Relaxed point defects in PdGe (Pnma)

Each is one defect in a periodic cell, named by the atoms that it adds and removes. Nearby atoms may have rearranged, and its site needn't be the most stable one. Unless it was free, the lattice is the bulk crystal's, which may come from another functional.

Ti in place of one Pd atom (Ge32Pd31Ti), relaxed in r2SCAN:
64
Lattice="-5.7636 7.1448 -6.2698 5.7636 7.1448 -6.2698 0 14.2896 -25.0791" pbc="T T T"
Pd -2.897 24.095 -33.296
Pd 2.845 24.075 -33.297
Pd -0.022 24.113 -32.551
Ge 3.972 22.328 -31.857
Ge -1.797 22.328 -31.849
Pd 0.013 22.328 -30.144
Ge -1.096 20.548 -28.7
Ge -4.701 18.76 -27.718
Ge 1.078 18.798 -27.748
Pd 2.878 20.55 -26.996
Pd -2.93 20.568 -27.003
Pd -0.017 17.055 -26.315
Pd -0.021 20.534 -26.273
Ge -1.838 18.748 -25.579
Ge 3.937 18.734 -25.564
Ge -3.945 16.965 -24.603
Ge 1.862 17.048 -24.609
Ti 0.116 15.183 -23.957
Pd 0.009 18.7 -23.877
Pd -2.869 15.183 -23.168
Pd 2.904 15.183 -23.182
Ge -1.058 13.445 -22.414
Ge -1.058 16.92 -22.414
Ge 4.668 16.962 -22.43
Ge 1.007 15.183 -21.477
Ge -4.694 15.183 -21.447
Pd 2.834 16.942 -20.733
Pd -2.885 16.96 -20.726
Pd -0.026 13.384 -19.964
Pd -0.026 16.981 -19.964
Ge -1.798 15.183 -19.282
Ge 3.95 15.183 -19.299
Ge -3.969 13.404 -18.303
Ge 1.809 13.398 -18.298
Pd 0.029 11.578 -17.615
Pd 0.027 15.183 -17.586
Pd 2.903 11.608 -16.868
Pd -2.849 11.661 -16.852
Ge -1.048 13.389 -16.157
Ge 4.704 13.365 -16.178
Ge -4.701 11.606 -15.178
Ge 1.078 11.568 -15.208
Pd -2.919 13.436 -14.488
Pd 2.867 13.415 -14.487
Pd -0.017 13.311 -13.776
Pd -0.021 9.832 -13.734
Ge -1.838 11.617 -13.039
Ge 3.937 11.632 -13.024
Ge -3.954 9.823 -12.028
Ge 1.795 9.816 -12.033
Pd 0.007 8.038 -11.339
Pd 0.009 11.665 -11.338
Pd -2.867 8.038 -10.594
Pd 2.9 8.038 -10.598
Ge 4.715 9.832 -9.887
Ge -1.06 9.856 -9.908
Ge -4.716 8.038 -8.869
Ge 1.045 8.038 -8.921
Pd -0.022 6.253 -7.472
Ge -3.902 6.173 -5.799
Ge 1.818 6.256 -5.794
Pd 0.029 4.498 -5.076
Pd -2.849 4.415 -4.313
Pd 2.903 4.467 -4.328

Ti in place of one Ge atom (Ge31Pd32Ti), relaxed in r2SCAN:
64
Lattice="-5.7636 7.1448 -6.2698 5.7636 7.1448 -6.2698 0 14.2896 -25.0791" pbc="T T T"
Pd -2.914 24.083 -33.284
Pd 2.873 24.114 -33.307
Pd -0.014 24.121 -32.557
Ge 3.95 22.328 -31.862
Ge -1.821 22.328 -31.819
Pd 0.016 22.328 -30.157
Ge 4.745 20.5 -28.71
Ge -1.079 20.583 -28.679
Ge -4.684 18.741 -27.753
Ge 1.082 18.777 -27.715
Pd -2.94 20.542 -27.031
Pd 2.882 20.537 -27.006
Pd -0.014 16.982 -26.288
Pd -0.024 20.566 -26.285
Ge -1.802 18.758 -25.584
Ge 3.912 18.699 -25.541
Ge -3.93 16.949 -24.602
Ge 1.792 16.961 -24.558
Pd 0.028 15.183 -23.899
Pd 0.028 18.826 -23.904
Pd -2.845 15.183 -23.143
Pd 2.837 15.183 -23.045
Ge 4.685 16.927 -22.409
Ge -1.018 17.011 -22.44
Ge -4.668 15.183 -21.454
Ti 0.803 15.183 -21.38
Pd 2.823 16.968 -20.761
Pd -2.882 16.973 -20.737
Pd -0.016 13.249 -19.958
Pd -0.016 17.116 -19.958
Ge -1.742 15.183 -19.327
Ge 3.904 15.183 -19.336
Ge -3.931 13.417 -18.335
Ge 1.822 13.362 -18.311
Pd 0.026 11.539 -17.576
Pd 0.058 15.183 -17.644
Pd -2.856 11.609 -16.876
Pd 2.929 11.575 -16.874
Ge -1.042 13.39 -16.185
Ge 4.682 13.418 -16.163
Ge -4.684 11.624 -15.213
Ge 1.082 11.589 -15.176
Pd -2.89 13.396 -14.498
Pd 2.85 13.427 -14.475
Pd -0.024 9.799 -13.745
Pd -0.014 13.383 -13.748
Ge -1.802 11.608 -13.045
Ge 3.912 11.667 -13.002
Ge 1.833 9.804 -12.065
Ge -3.941 9.858 -12.042
Pd 0.005 8.038 -11.356
Pd 0.028 11.539 -11.364
Pd -2.872 8.038 -10.611
Pd 2.93 8.038 -10.616
Ge -1.082 9.803 -9.893
Ge 4.722 9.831 -9.916
Ge -4.715 8.038 -8.923
Ge 1.075 8.038 -8.927
Pd -0.014 6.244 -7.478
Ge 1.833 6.272 -5.793
Ge -3.972 6.26 -5.748
Pd 0.026 4.537 -5.036
Pd -2.856 4.467 -4.337
Pd 2.929 4.501 -4.334

Ga in place of one Pd atom (GaGe32Pd31), relaxed in r2SCAN:
64
Lattice="-5.7636 7.1448 -6.2698 5.7636 7.1448 -6.2698 0 14.2896 -25.0791" pbc="T T T"
Pd -2.925 24.101 -33.295
Pd 2.868 24.133 -33.28
Pd -0.022 24.08 -32.538
Ge 3.928 22.328 -31.868
Ge -1.828 22.328 -31.837
Pd -0.006 22.328 -30.136
Ge -1.096 20.546 -28.714
Ge 4.717 20.485 -28.682
Ge -4.712 18.727 -27.716
Ge 1.065 18.785 -27.739
Pd -2.916 20.511 -27.019
Pd 2.871 20.55 -27.017
Pd -0.02 17.003 -26.293
Pd -0.022 20.566 -26.293
Ge 3.959 18.748 -25.581
Ge -1.803 18.766 -25.557
Ge -3.95 16.964 -24.584
Ge 1.85 17.072 -24.621
Ga 0.051 15.183 -23.853
Pd 0.03 18.825 -23.88
Pd -2.857 15.183 -23.169
Pd 2.82 15.183 -23.183
Ge -1.047 17.025 -22.412
Ge 4.668 16.964 -22.444
Ge -4.695 15.183 -21.475
Ge 1.109 15.183 -21.34
Pd -2.893 16.96 -20.747
Pd 2.847 16.999 -20.749
Pd -0.028 13.378 -19.986
Pd -0.028 16.988 -19.986
Ge -1.811 15.183 -19.295
Ge 3.932 15.183 -19.314
Ge -3.945 13.422 -18.33
Ge 1.814 13.392 -18.312
Pd 0.024 11.585 -17.611
Pd 0.025 15.183 -17.608
Pd 2.911 11.612 -16.874
Pd -2.857 11.655 -16.861
Ge -1.051 13.389 -16.17
Ge 4.69 13.416 -16.151
Ge -4.712 11.639 -15.176
Ge 1.065 11.58 -15.2
Pd -2.896 13.377 -14.471
Pd 2.839 13.41 -14.485
Pd -0.022 9.8 -13.754
Pd -0.02 13.363 -13.753
Ge -1.803 11.6 -13.018
Ge 3.959 11.617 -13.041
Ge 1.818 9.799 -12.06
Ge -3.949 9.829 -12.042
Pd 0.017 8.038 -11.347
Pd 0.03 11.54 -11.34
Pd -2.863 8.038 -10.604
Pd 2.913 8.038 -10.596
Ge -1.073 9.805 -9.881
Ge 4.713 9.832 -9.9
Ge -4.716 8.038 -8.919
Ge 1.08 8.038 -8.914
Pd -0.022 6.285 -7.459
Ge -3.914 6.148 -5.812
Ge 1.813 6.256 -5.774
Pd 0.024 4.491 -5.072
Pd -2.857 4.421 -4.321
Pd 2.911 4.464 -4.334

Ga in place of one Ge atom (GaGe31Pd32), relaxed in r2SCAN:
64
Lattice="-5.7636 7.1448 -6.2698 5.7636 7.1448 -6.2698 0 14.2896 -25.0791" pbc="T T T"
Pd -2.906 24.111 -33.287
Pd 2.859 24.119 -33.294
Pd -0.019 24.12 -32.551
Ge 3.946 22.328 -31.851
Ge -1.813 22.328 -31.843
Pd 0.028 22.328 -30.157
Ge -1.071 20.553 -28.703
Ge 4.715 20.553 -28.695
Ge -4.695 18.775 -27.719
Ge 1.069 18.76 -27.722
Pd -2.898 20.541 -27.013
Pd 2.862 20.539 -27.016
Pd -0.022 16.973 -26.281
Pd -0.018 20.543 -26.274
Ge 3.941 18.745 -25.565
Ge -1.813 18.753 -25.57
Ge -3.945 16.969 -24.591
Ge 1.804 16.96 -24.578
Pd 0.012 15.183 -23.893
Pd 0.017 18.761 -23.882
Pd 2.913 15.183 -23.15
Pd -2.862 15.183 -23.143
Ge -1.049 16.957 -22.425
Ge 4.693 16.958 -22.433
Ge -4.692 15.183 -21.451
Ga 1.067 15.183 -21.443
Pd -2.902 16.971 -20.747
Pd 2.866 16.969 -20.743
Pd -0.032 13.382 -19.994
Pd -0.032 16.983 -19.994
Ge -1.8 15.183 -19.311
Ge 3.945 15.183 -19.309
Ge -3.946 13.397 -18.317
Ge 1.812 13.392 -18.323
Pd 0.021 11.597 -17.605
Pd 0.024 15.183 -17.614
Pd -2.864 11.603 -16.872
Pd 2.907 11.602 -16.869
Ge -1.066 13.393 -16.172
Ge 4.692 13.396 -16.168
Ge -4.695 11.591 -15.18
Ge 1.069 11.606 -15.182
Pd -2.905 13.392 -14.485
Pd 2.858 13.4 -14.478
Pd -0.018 9.823 -13.734
Pd -0.022 13.392 -13.741
Ge -1.813 11.612 -13.031
Ge 3.941 11.621 -13.025
Ge -3.952 9.828 -12.053
Ge 1.818 9.823 -12.047
Pd 0.016 8.038 -11.342
Pd 0.017 11.604 -11.342
Pd -2.864 8.038 -10.605
Pd 2.905 8.038 -10.605
Ge -1.072 9.825 -9.898
Ge 4.697 9.827 -9.902
Ge -4.699 8.038 -8.913
Ge 1.067 8.038 -8.915
Pd -0.019 6.246 -7.472
Ge -3.96 6.261 -5.768
Ge 1.819 6.252 -5.782
Pd 0.021 4.479 -5.065
Pd -2.864 4.473 -4.332
Pd 2.907 4.474 -4.33

Mo in place of one Pd atom (Ge32MoPd31), relaxed in r2SCAN:
64
Lattice="-5.7636 7.1448 -6.2698 5.7636 7.1448 -6.2698 0 14.2896 -25.0791" pbc="T T T"
Pd -2.881 24.098 -33.289
Pd 2.851 24.076 -33.293
Pd -0.009 24.118 -32.548
Ge -1.788 22.33 -31.838
Ge 3.991 22.33 -31.841
Pd 0.031 22.329 -30.15
Ge -1.066 20.549 -28.688
Ge -4.684 18.765 -27.718
Ge 1.082 18.78 -27.733
Pd 2.88 20.534 -26.991
Pd -2.916 20.58 -26.997
Pd -0.017 17.024 -26.336
Pd -0.012 20.532 -26.268
Ge 3.944 18.731 -25.562
Ge -1.835 18.753 -25.582
Ge 1.811 16.942 -24.587
Ge -3.945 16.975 -24.594
Mo 0.052 15.185 -23.913
Pd 0.013 18.667 -23.88
Pd -2.891 15.186 -23.154
Pd 2.961 15.185 -23.129
Ge -1.065 13.459 -22.414
Ge -1.064 16.911 -22.413
Ge 4.699 16.965 -22.418
Ge 1.019 15.184 -21.5
Ge -4.685 15.184 -21.431
Pd 2.847 16.935 -20.727
Pd -2.883 16.98 -20.721
Pd -0.018 13.39 -19.981
Pd -0.018 16.978 -19.982
Ge -1.804 15.185 -19.294
Ge 3.972 15.185 -19.29
Ge -3.967 13.377 -18.294
Ge 1.813 13.398 -18.299
Pd 0.027 11.592 -17.614
Pd 0.024 15.184 -17.602
Pd -2.851 11.604 -16.869
Pd 2.904 11.614 -16.864
Ge -1.066 13.391 -16.171
Ge 4.716 13.359 -16.185
Ge -4.684 11.605 -15.178
Ge 1.082 11.59 -15.193
Pd -2.913 13.438 -14.483
Pd 2.882 13.417 -14.48
Pd -0.017 13.348 -13.797
Pd -0.011 9.837 -13.729
Ge -1.834 11.616 -13.043
Ge 3.945 11.638 -13.023
Ge -3.951 9.827 -12.03
Ge 1.796 9.848 -12.025
Pd 0.027 8.04 -11.337
Pd 0.012 11.703 -11.341
Pd -2.852 8.041 -10.604
Pd 2.901 8.041 -10.608
Ge 4.697 9.835 -9.902
Ge -1.048 9.866 -9.915
Ge -4.7 8.041 -8.896
Ge 1.046 8.04 -8.928
Pd -0.01 6.252 -7.47
Ge 1.819 6.25 -5.785
Ge -3.952 6.283 -5.777
Pd 0.028 4.489 -5.075
Pd -2.851 4.475 -4.33
Pd 2.903 4.466 -4.326

Mo in place of one Ge atom (Ge31MoPd32, net moment 2.8 μB), relaxed in r2SCAN:
64
Lattice="-5.7636 7.1448 -6.2698 5.7636 7.1448 -6.2698 0 14.2896 -25.0791" pbc="T T T"
Pd -2.911 24.078 -33.299
Pd 2.868 24.123 -33.319
Pd -0.018 24.123 -32.558
Ge 3.929 22.328 -31.9
Ge -1.817 22.328 -31.821
Pd 0.021 22.328 -30.156
Ge -1.082 20.596 -28.668
Ge -4.694 18.762 -27.745
Ge 1.094 18.791 -27.721
Pd -2.917 20.502 -27.014
Pd 2.889 20.541 -27.005
Pd -0.011 17 -26.317
Pd -0.017 20.57 -26.28
Ge -1.796 18.748 -25.58
Ge 3.888 18.672 -25.526
Ge -3.927 16.943 -24.608
Ge 1.784 16.952 -24.567
Pd 0.004 15.183 -24.028
Pd 0.028 18.809 -23.9
Pd -2.835 15.183 -23.155
Pd 2.859 15.183 -23.085
Ge -0.968 13.409 -22.418
Ge 4.681 16.915 -22.398
Ge -0.968 16.956 -22.418
Ge -4.654 15.183 -21.453
Mo 0.721 15.183 -21.36
Pd -2.874 16.969 -20.735
Pd 2.846 17.008 -20.744
Pd -0.067 13.153 -19.864
Pd -0.067 17.213 -19.864
Ge -1.706 15.183 -19.346
Ge 3.886 15.183 -19.346
Ge 1.828 13.349 -18.305
Ge -3.93 13.42 -18.332
Pd 0.029 11.5 -17.553
Pd 0.058 15.183 -17.627
Pd -2.865 11.602 -16.877
Pd 2.948 11.551 -16.872
Ge -1.042 13.375 -16.196
Ge 4.685 13.413 -16.174
Ge -4.694 11.603 -15.206
Ge 1.094 11.575 -15.181
Pd -2.896 13.387 -14.51
Pd 2.853 13.432 -14.49
Pd -0.011 13.365 -13.777
Pd -0.017 9.795 -13.74
Ge -1.796 11.617 -13.04
Ge 3.888 11.693 -12.986
Ge 1.834 9.801 -12.063
Ge -3.936 9.872 -12.035
Pd -0.001 8.038 -11.364
Pd 0.028 11.557 -11.36
Pd -2.873 8.038 -10.612
Pd 2.933 8.038 -10.616
Ge -1.078 9.807 -9.904
Ge 4.722 9.845 -9.926
Ge -4.713 8.038 -8.926
Ge 1.068 8.038 -8.935
Pd -0.018 6.242 -7.479
Ge -3.979 6.268 -5.757
Ge 1.836 6.278 -5.799
Pd 0.029 4.575 -5.013
Pd -2.865 4.474 -4.337
Pd 2.948 4.525 -4.333

Al in place of one Pd atom (AlGe32Pd31), relaxed in r2SCAN:
64
Lattice="-5.7636 7.1448 -6.2698 5.7636 7.1448 -6.2698 0 14.2896 -25.0791" pbc="T T T"
Pd -2.917 24.108 -33.296
Pd 2.861 24.135 -33.282
Pd -0.022 24.089 -32.539
Ge 3.89 22.328 -31.87
Ge -1.819 22.328 -31.844
Pd -0.006 22.328 -30.134
Ge -1.1 20.548 -28.715
Ge 4.723 20.515 -28.688
Ge -4.716 18.736 -27.719
Ge 1.059 18.769 -27.727
Pd -2.923 20.525 -27.024
Pd 2.874 20.549 -27.017
Pd -0.017 16.957 -26.255
Pd -0.02 20.563 -26.296
Ge -1.806 18.767 -25.562
Ge 3.962 18.753 -25.577
Ge -3.953 16.97 -24.58
Ge 1.873 17.083 -24.626
Al 0.082 15.183 -23.915
Pd 0.027 18.806 -23.884
Pd -2.84 15.183 -23.174
Pd 2.789 15.183 -23.202
Ge -1.04 16.995 -22.418
Ge 4.663 16.962 -22.445
Ge -4.688 15.183 -21.476
Ge 1.063 15.183 -21.385
Pd 2.84 16.986 -20.754
Pd -2.89 16.961 -20.747
Pd -0.028 13.383 -19.98
Pd -0.028 16.983 -19.98
Ge -1.811 15.183 -19.288
Ge 3.934 15.183 -19.315
Ge -3.95 13.422 -18.327
Ge 1.817 13.394 -18.312
Pd 0.024 11.59 -17.603
Pd 0.028 15.183 -17.598
Pd 2.908 11.612 -16.869
Pd -2.856 11.658 -16.857
Ge -1.046 13.392 -16.153
Ge 4.695 13.404 -16.157
Ge -4.716 11.63 -15.179
Ge 1.059 11.597 -15.187
Pd -2.903 13.375 -14.473
Pd 2.847 13.402 -14.487
Pd -0.02 9.802 -13.756
Pd -0.017 13.409 -13.715
Ge -1.806 11.598 -13.023
Ge 3.962 11.612 -13.037
Ge 1.814 9.799 -12.057
Ge -3.946 9.827 -12.042
Pd 0.015 8.038 -11.347
Pd 0.027 11.56 -11.345
Pd -2.857 8.038 -10.605
Pd 2.91 8.038 -10.592
Ge -1.068 9.817 -9.888
Ge 4.718 9.829 -9.884
Ge -4.702 8.038 -8.916
Ge 1.073 8.038 -8.913
Pd -0.022 6.276 -7.46
Ge -3.89 6.138 -5.816
Ge 1.81 6.251 -5.771
Pd 0.024 4.486 -5.064
Pd -2.856 4.417 -4.317
Pd 2.908 4.464 -4.329

Al in place of one Ge atom (AlGe31Pd32), relaxed in r2SCAN:
64
Lattice="-5.7636 7.1448 -6.2698 5.7636 7.1448 -6.2698 0 14.2896 -25.0791" pbc="T T T"
Pd -2.903 24.109 -33.286
Pd 2.864 24.121 -33.293
Pd -0.013 24.126 -32.552
Ge -1.808 22.33 -31.841
Ge 3.95 22.33 -31.848
Pd 0.029 22.329 -30.156
Ge -1.067 20.557 -28.7
Ge 4.721 20.556 -28.691
Ge -4.686 18.78 -27.721
Ge 1.073 18.761 -27.72
Pd 2.867 20.54 -27.012
Pd -2.903 20.562 -27.02
Pd -0.018 16.975 -26.277
Pd -0.018 20.543 -26.273
Ge 3.943 18.743 -25.562
Ge -1.811 18.759 -25.569
Ge -3.941 16.969 -24.591
Ge 1.808 16.962 -24.573
Pd 0.025 15.185 -23.879
Pd 0.02 18.767 -23.88
Pd -2.862 15.185 -23.141
Pd 2.905 15.185 -23.131
Ge -1.042 16.958 -22.421
Ge 4.696 16.957 -22.431
Al 1.046 15.185 -21.451
Ge -4.687 15.185 -21.446
Pd 2.86 16.952 -20.751
Pd -2.897 16.975 -20.742
Pd -0.014 13.391 -20
Pd -0.015 16.979 -19.999
Ge -1.79 15.185 -19.314
Ge 3.947 15.185 -19.309
Ge -3.942 13.399 -18.317
Ge 1.82 13.392 -18.321
Pd 0.025 11.599 -17.602
Pd 0.03 15.185 -17.615
Pd -2.859 11.605 -16.871
Pd 2.912 11.599 -16.868
Ge -1.061 13.397 -16.17
Ge 4.695 13.399 -16.165
Ge -4.686 11.59 -15.181
Ge 1.074 11.609 -15.18
Pd -2.9 13.393 -14.483
Pd 2.861 13.405 -14.477
Pd -0.018 9.828 -13.734
Pd -0.018 13.395 -13.737
Ge -1.811 11.611 -13.03
Ge 3.943 11.627 -13.023
Ge -3.943 9.832 -12.052
Ge 1.822 9.826 -12.047
Pd 0.019 8.04 -11.339
Pd 0.02 11.604 -11.34
Pd -2.861 8.04 -10.605
Pd 2.909 8.04 -10.605
Ge -1.069 9.827 -9.896
Ge 4.703 9.828 -9.901
Ge -4.697 8.04 -8.912
Ge 1.072 8.04 -8.913
Pd -0.013 6.244 -7.473
Ge -3.955 6.263 -5.763
Ge 1.822 6.255 -5.781
Pd 0.025 4.481 -5.063
Pd -2.859 4.474 -4.332
Pd 2.911 4.481 -4.328

Bi in place of one Pd atom (BiGe32Pd31), relaxed in r2SCAN:
64
Lattice="-5.7636 7.1448 -6.2698 5.7636 7.1448 -6.2698 0 14.2896 -25.0791" pbc="T T T"
Pd -2.916 24.102 -33.331
Pd 2.836 24.197 -33.32
Pd -0.033 24.091 -32.559
Ge 3.736 22.328 -32.012
Ge -1.823 22.328 -31.859
Pd -0.008 22.328 -30.154
Ge -1.089 20.542 -28.716
Ge 4.677 20.333 -28.564
Ge -4.726 18.756 -27.725
Ge 1.056 18.804 -27.746
Pd -2.888 20.448 -26.999
Pd 2.829 20.564 -26.984
Pd -0.016 17.042 -26.323
Pd -0.031 20.578 -26.287
Ge 3.973 18.758 -25.585
Ge -1.788 18.74 -25.534
Ge 1.953 17.162 -24.684
Ge -3.968 16.973 -24.599
Bi 0.001 15.183 -23.851
Pd 0.052 18.836 -23.891
Pd -2.911 15.183 -23.179
Pd 2.895 15.183 -23.19
Ge 4.674 16.968 -22.447
Ge -1.086 17.177 -22.295
Ge -4.72 15.183 -21.481
Ge 1.261 15.183 -21.199
Pd -2.935 16.946 -20.714
Pd 2.875 17.062 -20.729
Pd -0.021 13.405 -19.948
Pd -0.021 16.96 -19.948
Ge -1.817 15.183 -19.276
Ge 3.919 15.183 -19.319
Ge -3.95 13.435 -18.316
Ge 1.826 13.394 -18.295
Pd 0.026 11.587 -17.616
Pd 0.025 15.183 -17.598
Pd 2.899 11.607 -16.872
Pd -2.836 11.68 -16.853
Ge -1.042 13.394 -16.17
Ge 4.696 13.422 -16.168
Ge -4.726 11.61 -15.186
Ge 1.056 11.562 -15.206
Pd -2.927 13.314 -14.511
Pd 2.847 13.408 -14.522
Pd -0.016 13.324 -13.783
Pd -0.031 9.787 -13.747
Ge -1.788 11.625 -12.994
Ge 3.973 11.608 -13.045
Ge -3.938 9.826 -12.025
Ge 1.814 9.786 -12.046
Pd 0.014 8.038 -11.357
Pd 0.052 11.53 -11.351
Pd -2.868 8.038 -10.603
Pd 2.911 8.038 -10.583
Ge -1.068 9.798 -9.898
Ge 4.722 9.827 -9.9
Ge -4.722 8.038 -8.916
Ge 1.07 8.038 -8.921
Pd -0.033 6.274 -7.48
Ge -3.811 6.059 -5.875
Ge 1.796 6.247 -5.789
Pd 0.026 4.488 -5.076
Pd -2.836 4.396 -4.313
Pd 2.899 4.469 -4.333

Bi in place of one Ge atom (BiGe31Pd32), relaxed in r2SCAN:
64
Lattice="-5.7636 7.1448 -6.2698 5.7636 7.1448 -6.2698 0 14.2896 -25.0791" pbc="T T T"
Pd -2.905 24.087 -33.311
Pd 2.866 24.125 -33.294
Pd -0.017 24.121 -32.549
Ge -1.764 22.329 -31.89
Ge 3.918 22.329 -31.867
Pd 0.057 22.329 -30.154
Ge -1.035 20.546 -28.692
Ge 4.64 20.509 -28.729
Ge -4.694 18.737 -27.729
Ge 1.068 18.753 -27.717
Pd -2.824 20.408 -26.972
Pd 2.852 20.537 -27.002
Pd -0.017 16.959 -26.289
Pd 0 20.549 -26.266
Ge -1.776 18.703 -25.531
Ge 3.897 18.701 -25.548
Ge -3.94 16.977 -24.588
Ge 1.817 16.958 -24.606
Pd -0.024 15.186 -23.947
Pd 0.049 18.753 -23.874
Pd 3.019 15.185 -23.251
Pd -2.868 15.185 -23.142
Ge -1.124 17.007 -22.46
Ge 4.728 16.968 -22.423
Ge -4.683 15.185 -21.441
Bi 1.08 15.187 -21.389
Pd -2.912 16.978 -20.732
Pd 2.94 17.109 -20.702
Pd -0.098 13.232 -19.928
Pd -0.1 17.14 -19.927
Ge -1.815 15.185 -19.294
Ge 3.953 15.186 -19.319
Ge -3.941 13.408 -18.303
Ge 1.801 13.382 -18.314
Pd 0.02 11.575 -17.593
Pd 0.021 15.185 -17.625
Pd -2.855 11.609 -16.873
Pd 2.907 11.632 -16.865
Ge -1.058 13.392 -16.176
Ge 4.704 13.407 -16.176
Ge -4.694 11.633 -15.191
Ge 1.068 11.617 -15.177
Pd -2.897 13.387 -14.484
Pd 2.858 13.427 -14.502
Pd 0 9.821 -13.726
Pd -0.016 13.41 -13.749
Ge -1.776 11.667 -12.989
Ge 3.896 11.669 -13.007
Ge -3.962 9.844 -12.044
Ge 1.822 9.816 -12.033
Pd 0.017 8.04 -11.345
Pd 0.05 11.617 -11.333
Pd -2.865 8.04 -10.626
Pd 2.915 8.039 -10.591
Ge -1.06 9.817 -9.907
Ge 4.705 9.832 -9.906
Ge -4.704 8.04 -8.939
Ge 1.073 8.039 -8.913
Pd -0.017 6.246 -7.47
Ge 1.824 6.248 -5.778
Ge -3.947 6.267 -5.796
Pd 0.02 4.504 -5.053
Pd 2.908 4.449 -4.324
Pd -2.856 4.47 -4.333

In in place of one Pd atom (Ge32InPd31), relaxed in r2SCAN:
64
Lattice="-5.7636 7.1448 -6.2698 5.7636 7.1448 -6.2698 0 14.2896 -25.0791" pbc="T T T"
Pd -2.904 24.103 -33.314
Pd 2.851 24.177 -33.302
Pd -0.017 24.093 -32.545
Ge 3.786 22.33 -31.944
Ge -1.808 22.33 -31.849
Pd 0.004 22.33 -30.136
Ge -1.083 20.544 -28.713
Ge 4.671 20.439 -28.626
Ge -4.72 18.754 -27.724
Ge 1.054 18.769 -27.727
Pd -2.897 20.489 -27.011
Pd 2.839 20.546 -26.993
Pd -0.011 16.97 -26.276
Pd -0.024 20.561 -26.284
Ge 3.977 18.759 -25.583
Ge -1.794 18.752 -25.544
Ge 1.941 17.121 -24.658
Ge -3.953 16.978 -24.577
In 0.059 15.185 -23.935
Pd 0.042 18.793 -23.884
Pd -2.863 15.184 -23.159
Pd 2.853 15.188 -23.187
Ge 4.681 16.972 -22.442
Ge -1.094 17.074 -22.356
Ge -4.705 15.185 -21.466
Ge 1.174 15.185 -21.3
Pd -2.925 16.968 -20.722
Pd 2.867 17.025 -20.74
Pd -0.026 13.404 -19.979
Pd -0.027 16.965 -19.979
Ge -1.823 15.184 -19.281
Ge 3.937 15.184 -19.316
Ge -3.953 13.422 -18.313
Ge 1.823 13.402 -18.312
Pd 0.03 11.602 -17.608
Pd 0.03 15.184 -17.603
Pd 2.902 11.627 -16.864
Pd -2.841 11.668 -16.85
Ge -1.041 13.4 -16.158
Ge 4.708 13.407 -16.167
Ge -4.719 11.616 -15.183
Ge 1.056 11.6 -15.187
Pd -2.912 13.338 -14.492
Pd 2.861 13.412 -14.504
Pd -0.024 9.81 -13.744
Pd -0.009 13.398 -13.735
Ge -1.794 11.618 -13.004
Ge 3.977 11.611 -13.044
Ge -3.942 9.823 -12.041
Ge 1.811 9.801 -12.043
Pd 0.02 8.04 -11.35
Pd 0.043 11.577 -11.344
Pd -2.854 8.04 -10.61
Pd 2.912 8.039 -10.586
Ge -1.057 9.817 -9.897
Ge 4.721 9.825 -9.889
Ge -4.698 8.039 -8.925
Ge 1.075 8.04 -8.916
Pd -0.016 6.278 -7.465
Ge -3.82 6.107 -5.848
Ge 1.81 6.247 -5.767
Pd 0.029 4.479 -5.069
Pd -2.841 4.413 -4.311
Pd 2.902 4.453 -4.324

In in place of one Ge atom (Ge31InPd32), relaxed in r2SCAN:
64
Lattice="-5.7636 7.1448 -6.2698 5.7636 7.1448 -6.2698 0 14.2896 -25.0791" pbc="T T T"
Pd -2.91 24.093 -33.302
Pd 2.86 24.123 -33.301
Pd -0.018 24.127 -32.557
Ge -1.784 22.328 -31.872
Ge 3.926 22.328 -31.868
Pd 0.05 22.328 -30.162
Ge 4.687 20.537 -28.702
Ge -1.053 20.556 -28.697
Ge -4.692 18.768 -27.725
Ge 1.068 18.757 -27.722
Pd -2.846 20.463 -26.989
Pd 2.85 20.535 -27.009
Pd -0.021 16.969 -26.288
Pd -0.007 20.542 -26.267
Ge -1.794 18.721 -25.547
Ge 3.903 18.708 -25.548
Ge 1.798 16.948 -24.582
Ge -3.942 16.971 -24.595
Pd -0.019 15.183 -23.932
Pd 0.03 18.763 -23.876
Pd 2.987 15.183 -23.213
Pd -2.872 15.183 -23.145
Ge -1.077 16.974 -22.432
Ge 4.711 16.954 -22.427
Ge -4.687 15.183 -21.443
In 1.067 15.183 -21.396
Pd -2.913 16.975 -20.739
Pd 2.918 17.047 -20.72
Pd -0.085 13.267 -19.943
Pd -0.085 17.098 -19.943
Ge -1.791 15.183 -19.319
Ge 3.943 15.183 -19.324
Ge -3.942 13.402 -18.311
Ge 1.803 13.381 -18.327
Pd 0.018 11.574 -17.592
Pd 0.021 15.183 -17.625
Pd -2.862 11.6 -16.872
Pd 2.907 11.607 -16.868
Ge -1.063 13.391 -16.179
Ge 4.69 13.402 -16.176
Ge -4.692 11.597 -15.186
Ge 1.068 11.608 -15.182
Pd -2.904 13.388 -14.491
Pd 2.853 13.418 -14.493
Pd -0.007 9.823 -13.728
Pd -0.021 13.397 -13.749
Ge -1.794 11.644 -13.008
Ge 3.903 11.658 -13.009
Ge -3.961 9.84 -12.058
Ge 1.821 9.818 -12.041
Pd 0.009 8.038 -11.345
Pd 0.03 11.603 -11.337
Pd -2.873 8.038 -10.622
Pd 2.909 8.038 -10.604
Ge -1.074 9.818 -9.906
Ge 4.7 9.83 -9.909
Ge -4.706 8.038 -8.927
Ge 1.066 8.038 -8.918
Pd -0.018 6.238 -7.478
Ge 1.822 6.249 -5.785
Ge -3.966 6.273 -5.772
Pd 0.018 4.501 -5.053
Pd -2.862 4.475 -4.333
Pd 2.907 4.468 -4.328
